Relaxed structures from a DFT study of an O vacancy near the interface of amorphous Al2O3 on amorphous In3GaZn2O8

They can include metastable forms and reference structures, such as a clean host or a free molecule. Learned potentials proposed many of the starting structures, and made any amorphous part.

A reaction's end (Al52Ga10H2In30O157Zn20), relaxed in HSE06:
271
Lattice="11 0 0 0 11 0 0 0 26.1985" pbc="T T T"
O 0.729 10.176 0.033
O 7.421 9.653 0.054
In 8.329 3.62 0.326
O 5.425 7.114 0.547
In 2.627 3.6 0.596
Zn 3.536 0.315 0.721
Zn 6.883 0.295 0.84
Ga 5.687 5.255 1.042
O 5.935 3.16 1.118
In 3.4 7.419 1.059
O 1.262 7.657 1.114
O 9.284 5.275 1.262
In 8.861 8.718 1.295
O 3.811 5.146 1.429
In 0.265 5.836 1.435
Zn 0.009 2.373 1.543
H 7.595 7.489 1.459
O 9.119 2.296 1.678
O 3.238 9.663 1.704
Zn 1.266 9.698 1.867
O 3.289 1.978 1.96
O 1.047 3.895 2.273
H 9.984 7.82 2.432
O 5.813 0.105 2.471
O 0.794 0.785 2.543
O 8.771 10.379 2.66
In 5.338 2.121 2.774
O 6.416 5.539 2.794
Zn 8.412 5.546 2.958
O 3.879 7.255 3.117
Zn 4.127 5.112 3.396
Ga 2.293 1.47 3.472
Zn 8.861 2.566 3.535
In 4.222 9.417 3.535
Ga 10.305 10.995 3.456
O 0.547 6.427 3.592
O 0.317 9.425 3.66
O 7.122 1.916 3.971
O 9.482 4.282 4.131
Ga 10.254 7.72 4.093
O 4.699 3.452 4.235
O 6.08 8.9 4.221
In 7.213 10.657 4.202
O 3.411 0.251 4.331
In 0.648 4.35 4.327
Zn 2.319 7.045 4.281
In 6.388 6.87 4.535
O 8.563 6.953 4.461
O 9.979 1.325 4.628
O 2.655 5.214 4.816
O 1.745 2.519 4.891
O 2.925 8.62 5.255
Zn 1.207 9.47 5.404
In 6.291 2.847 5.632
O 6.903 4.966 5.683
O 8.739 10.073 5.699
O 10.772 8.057 5.882
Zn 4.296 0.458 6.042
O 6.315 0.455 6.018
In 8.991 4.802 6.116
In 3.129 3.827 6.194
O 0.138 4.821 6.325
O 5.186 6.899 6.259
In 9.154 0.965 6.525
Zn 1.148 1.558 6.539
O 4.505 2.333 6.633
O 8.081 2.867 6.783
O 1.089 10.627 6.894
Zn 0.38 6.551 7.032
In 8.93 8.443 7.004
In 3.905 8.211 7.116
Zn 5.877 5.436 7.3
O 10.568 2.066 7.46
O 9.259 6.386 7.555
O 4.295 10.246 7.613
O 2.116 2.795 7.75
O 1.769 7.729 7.863
O 7.144 8.707 8.014
In 6.422 10.732 8.019
O 4.176 4.68 8.065
Ga 0.941 9.43 8.242
O 8.362 0.497 8.447
In 3.99 2.51 8.705
O 10.189 9.055 8.779
O 5.947 1.686 8.946
In 7.761 2.75 8.879
O 6.812 4.79 8.925
In 0.359 2.994 9.097
Zn 8.609 5.587 9.23
O 4.351 7.991 9.223
O 9.426 3.836 9.699
Zn 2.263 7.475 9.811
In 6.529 8.134 9.91
O 1.811 9.615 9.855
In 3.945 10.066 9.857
O 3.277 1.025 9.977
In 4.796 5.197 10.032
O 6.052 10.16 10.195
In 9.232 0.109 10.269
O 10.878 1.283 10.308
O 1.783 3.757 10.39
O 8.491 7.177 10.402
Ga 10.137 8.036 10.373
O 0.511 6.899 10.644
Zn 1.527 0.429 10.665
O 4.578 3.251 10.71
Zn 5.915 1.641 10.939
O 7.944 1.697 10.913
O 3.19 6.296 11.055
O 5.978 6.494 11.139
O 9.82 9.511 11.524
Ga 2.95 2.811 11.573
In 9.19 2.997 11.896
In 1.397 5.324 11.854
O 3.707 9.523 12.015
Zn 7.835 6.416 12.158
O 2.08 1.344 12.306
In 4.454 7.467 12.299
O 10.833 3.997 12.435
O 7.914 4.553 12.601
O 5.325 1.219 12.704
O 6.201 8.539 12.716
Zn 5.495 10.329 12.803
O 2.878 4.125 12.856
O 10.012 1.416 13.3
Ga 9.904 8.981 13.32
O 8.671 7.604 13.499
Ga 0.832 1.46 13.611
O 0.606 8.394 13.734
In 2.446 9.455 13.66
O 0.872 5.684 14.005
O 3.387 7.531 14.011
Ga 5.895 2.049 14.213
O 5.669 3.89 14.25
Al 10.945 4.231 14.161
Al 7.511 4.228 14.289
Zn 3.836 4.472 14.39
O 7.703 2.426 14.455
In 7.103 8.516 14.597
O 1.336 10.968 14.565
O 6.352 10.469 14.68
O 0.915 2.894 14.757
O 9.418 9.958 14.828
Al 0.731 7.101 14.948
O 9.414 4.524 14.983
In 9.14 1.106 15.22
O 7.259 5.716 15.352
O 3.045 9.391 15.718
O 5.249 1.587 15.937
O 4.04 5.78 15.913
Al 8.958 5.973 15.935
O 10.184 7.271 15.851
Al 3.624 7.644 15.857
O 5.608 7.692 15.945
O 1.905 6.889 16.212
Al 6.152 0.081 16.298
O 3.001 3.541 16.287
Al 9.753 8.98 16.306
Al 1.81 10.54 16.271
Al 5.758 5.869 16.402
Al 1.202 2.66 16.528
O 8.063 8.5 16.613
O 10.361 2.096 16.702
Al 2.364 5.206 16.696
O 7.829 0.433 16.797
O 2.034 1.158 16.885
O 0.27 9.744 16.941
Al 4.535 2.886 16.962
O 0.628 4.338 17.05
O 5.733 4.199 17.234
O 5.489 9.868 17.387
Al 9.766 3.598 17.452
O 8.877 5.171 17.507
Al 6.524 8.298 17.485
O 3.84 7.785 17.844
O 8.034 2.91 17.871
O 6.617 6.434 17.963
Al 7.264 4.489 18.123
O 2.578 10.283 18.212
Al 4.076 9.436 18.337
Al 7.915 1.249 18.361
O 2.527 5.338 18.442
O 4.189 2.051 18.454
Al 2.521 1.153 18.723
Al 0.82 9.66 18.683
O 1.407 2.606 18.79
Al 2.686 7.003 18.918
Al 1.091 4.41 19.087
O 1.3 8.027 19.126
O 6.459 0.634 19.166
O 10.184 3.53 19.242
O 6.811 8.586 19.233
O 10.149 9.142 19.3
O 9.328 0.923 19.385
O 0.014 5.78 19.477
O 0.793 0.248 19.576
Al 10.889 1.884 19.565
Al 7.208 6.863 19.684
O 7.496 4.798 19.877
Al 10.659 7.479 19.912
Al 5.061 1.583 19.96
Al 9.419 5.092 20.032
O 8.914 6.863 20.038
O 4.515 9.422 20.123
Al 6.365 10.039 20.28
Al 9.487 10.403 20.294
O 3.346 0.923 20.409
O 3.426 6.842 20.502
O 5.924 2.885 20.935
O 1.846 4.351 20.854
O 5.93 6.46 20.86
O 7.961 10.252 21.068
O 0.458 1.952 21.286
Al 6.114 4.707 21.302
Al 4.8 7.819 21.267
O 5.56 0.421 21.392
Al 0.971 0.24 21.52
O 2.079 9.856 21.547
Al 3.784 10.522 21.497
Al 2.939 5.548 21.58
O 0.17 7.472 21.605
O 9.741 4.738 21.745
O 10.418 10.468 21.767
O 6.127 8.846 21.925
Al 1.405 3.156 22.065
O 4.374 4.638 22.113
Al 6.451 1.751 22.272
Al 1.7 8.19 22.387
Al 0.122 5.841 22.586
O 3.624 8.288 22.579
Al 7.522 9.555 22.624
O 8.146 2.204 22.751
O 7.141 4.836 22.835
O 1.92 6.338 22.767
O 2.836 2.546 22.948
Al 8.711 3.954 22.952
O 0.65 4.093 23.291
O 3.981 10.96 23.313
O 1.127 0.518 23.432
O 8.932 8.881 23.4
Al 10.389 9.935 23.427
Al 4.194 3.542 23.495
O 7.004 0.02 23.606
O 5.59 2.45 23.663
O 0.713 8.817 23.828
Al 2.74 1.041 23.871
O 10.119 6.141 23.97
O 4.963 6.343 24.049
Al 8.346 1.18 24.245
Al 4.081 7.808 24.207
Al 6.549 5.772 24.255
Al 5.377 10.709 24.387
O 9.835 0.28 24.499
Al 9.23 7.483 24.497
O 9.289 3.697 24.614
O 7.514 7.154 24.826
O 5.293 9.014 24.808
Al 0.041 3.927 24.903
Al 0.579 0.681 25.254
O 4.082 3.483 25.267
O 2.736 7.979 25.312
O 2.409 1.105 25.558
O 7.458 1.824 25.627
Al 5.687 2.566 25.572
O 6.645 4.672 25.643
Al 0.946 8.478 25.615
O 5.16 0.754 25.807
O 0.221 2.348 25.782
O 10.11 8.095 25.879
Al 6.491 8.206 25.881
O 1.104 4.848 25.969

A reaction's end (Al52Ga10In30O157Zn20), relaxed in HSE06:
269
Lattice="11 0 0 0 11 0 0 0 26.1985" pbc="T T T"
O 0.591 10.083 0.065
In 8.314 3.636 0.357
O 7.569 9.374 0.375
In 2.631 3.677 0.624
O 5.539 7.158 0.639
Zn 3.639 0.302 0.749
Zn 7.271 0.196 1.069
O 5.969 3.199 1.134
Ga 5.727 5.263 1.054
In 3.472 7.452 1.083
O 1.335 7.659 1.141
O 9.194 5.35 1.26
In 0.193 5.913 1.347
O 3.845 5.202 1.409
In 9.136 8.553 1.481
Zn 0.054 2.408 1.565
O 9.171 2.346 1.698
O 3.243 9.668 1.74
O 3.287 2.014 1.937
Zn 1.275 9.706 1.865
O 1.042 3.977 2.247
O 5.833 0.127 2.458
O 0.812 0.811 2.542
O 8.696 10.6 2.605
In 5.34 2.131 2.762
O 6.446 5.592 2.796
Zn 8.409 5.552 3.012
O 3.887 7.254 3.156
Ga 10.274 0.08 3.417
Zn 4.096 5.152 3.4
Ga 2.307 1.514 3.467
O 0.441 6.503 3.524
Zn 8.855 2.579 3.557
In 4.201 9.441 3.576
O 0.217 9.459 3.607
O 7.109 1.962 3.981
Ga 10.139 7.783 4.015
O 9.46 4.302 4.144
O 4.678 3.49 4.201
Zn 2.238 7.09 4.222
In 7.182 10.694 4.222
O 3.437 0.311 4.321
In 0.616 4.412 4.296
O 6.058 8.928 4.254
In 6.334 6.888 4.549
O 8.508 6.967 4.535
O 10.008 1.37 4.652
O 2.597 5.266 4.798
O 1.726 2.569 4.869
O 2.848 8.663 5.218
Zn 1.11 9.488 5.377
In 6.259 2.895 5.628
O 6.868 4.995 5.699
O 8.713 10.108 5.682
O 10.719 8.075 5.827
O 6.293 0.5 6.029
Zn 4.274 0.507 6.052
In 8.966 4.831 6.128
In 3.07 3.877 6.193
O 0.123 4.853 6.305
O 5.108 6.904 6.252
In 9.127 0.993 6.525
Zn 1.096 1.599 6.502
O 4.469 2.389 6.616
O 8.055 2.896 6.782
O 1.042 10.657 6.867
Zn 0.348 6.591 6.997
In 8.899 8.449 6.964
In 3.842 8.241 7.088
Zn 5.831 5.462 7.307
O 10.536 2.097 7.463
O 9.25 6.405 7.565
O 4.267 10.265 7.593
O 2.083 2.812 7.738
O 1.733 7.766 7.838
O 7.115 8.715 7.977
In 6.401 10.746 8.013
O 4.131 4.704 8.07
Ga 0.908 9.47 8.227
O 8.338 0.515 8.444
In 3.962 2.531 8.693
O 10.158 9.079 8.762
O 5.92 1.703 8.939
In 7.737 2.767 8.875
O 6.783 4.811 8.922
In 0.339 3.014 9.097
Zn 8.586 5.601 9.232
O 4.318 8.008 9.198
O 9.401 3.852 9.703
Zn 2.235 7.499 9.793
O 1.786 9.637 9.838
In 3.926 10.075 9.845
In 6.503 8.132 9.87
O 3.261 1.034 9.953
In 4.762 5.213 10.031
O 6.037 10.156 10.177
In 9.215 0.123 10.263
O 10.859 1.302 10.306
O 1.766 3.779 10.386
O 8.466 7.198 10.393
Ga 10.114 8.055 10.352
Zn 1.514 0.452 10.649
O 0.488 6.917 10.629
O 4.558 3.264 10.704
Zn 5.892 1.66 10.932
O 7.926 1.713 10.912
O 3.165 6.324 11.045
O 5.957 6.508 11.124
O 9.812 9.524 11.518
Ga 2.931 2.84 11.572
In 1.379 5.349 11.849
In 9.181 3.01 11.892
O 3.704 9.53 12.006
Zn 7.819 6.439 12.153
O 2.079 1.36 12.29
In 4.445 7.477 12.293
O 10.826 4.004 12.433
O 7.921 4.577 12.612
O 5.33 1.218 12.701
O 6.196 8.535 12.727
O 2.879 4.159 12.847
Zn 5.503 10.329 12.796
O 10.017 1.418 13.291
Ga 9.909 8.986 13.312
O 8.675 7.612 13.497
Ga 0.835 1.462 13.599
O 0.612 8.403 13.734
In 2.454 9.459 13.658
O 0.861 5.698 13.994
O 3.388 7.533 14.011
Ga 5.906 2.043 14.21
Al 10.952 4.235 14.159
O 5.675 3.886 14.25
Al 7.512 4.231 14.293
O 7.713 2.429 14.444
Zn 3.843 4.473 14.386
In 7.111 8.521 14.6
O 1.356 10.98 14.561
O 0.941 2.902 14.736
O 6.366 10.476 14.679
O 9.433 9.959 14.827
Al 0.742 7.108 14.947
O 9.434 4.511 15.016
In 9.149 1.103 15.209
O 7.276 5.713 15.362
O 3.061 9.393 15.717
O 5.266 1.586 15.937
O 4.054 5.784 15.912
Al 8.972 5.975 15.948
O 10.197 7.273 15.854
Al 3.636 7.644 15.857
O 5.621 7.696 15.95
O 1.918 6.886 16.209
Al 6.168 0.08 16.3
O 3.026 3.541 16.276
Al 9.769 8.984 16.307
Al 1.831 10.546 16.266
Al 5.77 5.873 16.406
Al 1.232 2.658 16.5
O 8.079 8.501 16.616
O 10.39 2.087 16.675
Al 2.383 5.205 16.697
O 7.847 0.429 16.792
O 2.064 1.162 16.882
O 0.296 9.742 16.933
Al 4.557 2.886 16.96
O 0.661 4.329 17.034
O 5.749 4.201 17.229
Al 9.791 3.593 17.412
O 5.509 9.867 17.395
O 8.901 5.174 17.524
Al 6.544 8.297 17.493
O 8.055 2.907 17.847
O 3.857 7.78 17.858
O 6.632 6.436 17.964
Al 7.28 4.482 18.117
O 2.606 10.286 18.214
Al 4.099 9.431 18.347
Al 7.94 1.249 18.353
O 2.556 5.328 18.444
O 4.223 2.057 18.458
Al 2.558 1.156 18.718
Al 0.847 9.652 18.673
O 1.443 2.598 18.805
Al 2.713 6.989 18.94
Al 1.119 4.396 19.084
O 1.332 8.025 19.133
O 6.488 0.638 19.167
O 10.217 3.516 19.195
O 6.83 8.58 19.245
O 10.168 9.13 19.276
O 9.351 0.914 19.374
O 0.047 5.776 19.444
O 0.809 0.233 19.57
Al 10.912 1.877 19.557
Al 7.226 6.85 19.687
O 7.507 4.796 19.867
Al 10.677 7.469 19.891
Al 5.097 1.589 19.97
Al 9.442 5.074 19.965
O 8.938 6.847 20.016
O 4.546 9.416 20.136
Al 6.396 10.041 20.292
Al 9.51 10.389 20.278
O 3.382 0.92 20.404
O 3.445 6.824 20.531
O 1.868 4.344 20.878
O 5.95 6.454 20.875
O 5.936 2.901 20.955
O 7.993 10.241 21.071
O 0.48 1.928 21.282
Al 6.148 4.706 21.328
Al 4.829 7.817 21.285
O 5.61 0.437 21.398
Al 0.984 0.214 21.496
O 2.108 9.844 21.541
Al 3.814 10.525 21.486
O 9.821 4.664 21.64
Al 2.957 5.537 21.627
O 0.177 7.459 21.59
O 10.438 10.435 21.754
O 6.158 8.852 21.955
Al 1.411 3.135 22.072
O 4.389 4.633 22.195
Al 6.517 1.778 22.286
Al 1.708 8.173 22.381
Al 0.103 5.803 22.511
O 3.634 8.269 22.586
Al 7.561 9.584 22.646
O 8.18 2.299 22.772
O 7.181 4.878 22.846
O 1.89 6.32 22.785
O 2.818 2.493 22.987
Al 8.828 4.133 23.017
O 0.634 4.066 23.298
O 4.016 10.939 23.288
O 1.107 0.45 23.425
Al 10.438 9.971 23.436
Al 4.196 3.47 23.526
O 8.966 8.907 23.456
O 7.069 0.059 23.623
O 5.615 2.415 23.693
O 9.818 5.982 23.724
O 0.726 8.785 23.831
Al 2.728 0.948 23.867
O 4.998 6.419 24.116
Al 4.126 7.885 24.217
Al 8.425 1.308 24.263
Al 6.563 5.788 24.26
Al 9.242 7.427 24.449
Al 5.422 10.787 24.374
O 9.862 0.313 24.52
O 9.35 3.564 24.668
O 7.539 7.154 24.848
O 5.368 9.084 24.819
Al 0.103 3.803 24.922
Al 0.607 0.6 25.298
O 4.073 3.424 25.299
O 2.796 8.026 25.337
O 2.43 0.843 25.546
Al 5.709 2.508 25.62
O 6.662 4.688 25.638
Al 0.985 8.42 25.618
O 7.502 1.787 25.701
O 5.19 0.752 25.819
O 0.388 2.294 25.826
O 10.245 7.773 25.84
O 1.069 4.864 25.937
Al 6.511 8.211 25.851
